Relaxed surfaces of CaTi2N3 (P-3m1)

Miller indices refer to the conventional cell with roughly a = 3.1 Å, c = 7.6 Å. A slab's termination, or an adsorbate's site, needn't be the most stable one. Unless it was free, the lattice is the bulk crystal's, which may come from another functional.

A (10-12) slab with H added as an adsorbate (Ca8HN24Ti16), relaxed in r2SCAN with the first 24 atoms held:
49
Lattice="6.1395 0 0 0 9.5277 0 0 0 21.9732" pbc="T T F"
Ca 0 6.635 6.218
Ca 3.07 6.635 6.218
N 1.535 4.639 6.292
N 4.605 4.639 6.292
N 1.535 1.776 6.526
N 4.605 1.776 6.526
N 1.535 8.465 6.516
N 4.605 8.465 6.516
Ti 0 3.342 6.554
Ti 3.07 3.342 6.554
Ti 0 0.29 6.693
Ti 3.07 0.29 6.693
N 0 3.262 8.486
N 3.07 3.262 8.486
Ca 1.535 5.126 8.612
Ca 4.605 5.126 8.612
N 0 0.323 8.654
N 3.07 0.323 8.654
Ti 1.535 1.81 8.673
Ti 4.605 1.81 8.673
N 0 6.903 8.706
N 3.07 6.903 8.706
Ti 1.535 8.311 8.687
Ti 4.605 8.311 8.687
Ti 0 0.348 10.783
Ti 3.069 0.342 10.779
N 1.532 1.764 10.775
N 4.607 1.763 10.775
Ti 0 6.867 10.789
Ti 3.07 6.883 10.776
N 1.533 8.346 10.808
N 4.606 8.346 10.808
Ca 0 3.534 10.9
Ca 3.069 3.537 10.852
N 1.532 5.398 10.989
N 4.607 5.398 10.989
Ti 1.52 8.371 12.775
Ti 4.619 8.372 12.775
Ti 1.616 5.415 12.887
Ti 4.523 5.416 12.887
N 0 0.194 12.962
N 3.07 0.181 12.974
N 0 6.875 12.974
N 3.07 6.865 12.958
Ca 1.558 1.973 13.222
Ca 4.58 1.974 13.222
N 3.069 4.046 13.181
N -0.001 3.946 13.289
H 6.138 3.975 14.319

A (10-12) slab with CH3 added as an adsorbate (CCa8H3N24Ti16), relaxed in r2SCAN with the first 24 atoms held:
52
Lattice="6.1395 0 0 0 9.5277 0 0 0 21.9732" pbc="T T F"
Ca 0 6.635 6.218
Ca 3.07 6.635 6.218
N 1.535 4.639 6.292
N 4.605 4.639 6.292
N 1.535 1.776 6.526
N 4.605 1.776 6.526
N 1.535 8.465 6.516
N 4.605 8.465 6.516
Ti 0 3.342 6.554
Ti 3.07 3.342 6.554
Ti 0 0.29 6.693
Ti 3.07 0.29 6.693
N 0 3.262 8.486
N 3.07 3.262 8.486
Ca 1.535 5.126 8.612
Ca 4.605 5.126 8.612
N 0 0.323 8.654
N 3.07 0.323 8.654
Ti 1.535 1.81 8.673
Ti 4.605 1.81 8.673
N 0 6.903 8.706
N 3.07 6.903 8.706
Ti 1.535 8.311 8.687
Ti 4.605 8.311 8.687
Ti 0.018 0.352 10.826
Ti 3.052 0.352 10.825
N 1.535 1.762 10.777
N 4.605 1.762 10.756
Ti 0.025 6.875 10.818
Ti 3.045 6.874 10.818
N 4.605 8.347 10.824
N 1.535 8.351 10.814
Ca 0.004 3.543 10.867
Ca 3.066 3.543 10.867
N 1.535 5.418 10.991
N 4.604 5.408 10.988
Ti 4.605 8.377 12.778
N 3.088 0.225 12.907
N 6.121 0.225 12.906
Ti 1.535 5.322 12.934
Ti 4.605 5.337 12.908
N 3.081 6.895 12.94
N 6.127 6.893 12.94
Ti 1.536 8.4 13.075
N 0.005 4.032 13.181
N 3.064 4.032 13.181
Ca 1.535 2.034 13.323
Ca 4.604 2.047 13.267
C 1.529 8.604 15.243
H 1.546 0.12 15.59
H 0.634 8.147 15.678
H 2.403 8.116 15.686

A (10-12) slab with CH3 added as an adsorbate (CCa8H3N24Ti16), relaxed in r2SCAN with the first 24 atoms held:
52
Lattice="6.1395 0 0 0 9.5277 0 0 0 21.9732" pbc="T T F"
Ca 0 6.635 6.218
Ca 3.07 6.635 6.218
N 1.535 4.639 6.292
N 4.605 4.639 6.292
N 1.535 1.776 6.526
N 4.605 1.776 6.526
N 1.535 8.465 6.516
N 4.605 8.465 6.516
Ti 0 3.342 6.554
Ti 3.07 3.342 6.554
Ti 0 0.29 6.693
Ti 3.07 0.29 6.693
N 0 3.262 8.486
N 3.07 3.262 8.486
Ca 1.535 5.126 8.612
Ca 4.605 5.126 8.612
N 0 0.323 8.654
N 3.07 0.323 8.654
Ti 1.535 1.81 8.673
Ti 4.605 1.81 8.673
N 0 6.903 8.706
N 3.07 6.903 8.706
Ti 1.535 8.311 8.687
Ti 4.605 8.311 8.687
Ti 0 0.35 10.783
Ti 3.07 0.345 10.78
N 1.533 1.764 10.773
N 4.607 1.764 10.774
Ti 0 6.869 10.787
Ti 3.07 6.887 10.774
N 1.534 8.347 10.808
N 4.605 8.347 10.808
Ca 0 3.537 10.912
Ca 3.07 3.539 10.854
N 1.532 5.402 10.987
N 4.607 5.401 10.987
Ti 1.52 8.375 12.775
Ti 4.619 8.375 12.775
Ti 1.617 5.424 12.882
Ti 4.52 5.425 12.882
N 0 0.197 12.961
N 3.07 0.186 12.97
N 0 6.872 12.98
N 3.069 6.872 12.958
Ca 1.556 1.974 13.226
Ca 4.584 1.975 13.227
N 3.07 4.057 13.187
N 0.003 3.941 13.304
C 0.006 3.819 14.752
H 0.897 3.299 15.182
H 5.26 3.292 15.185
H 0.003 4.781 15.296
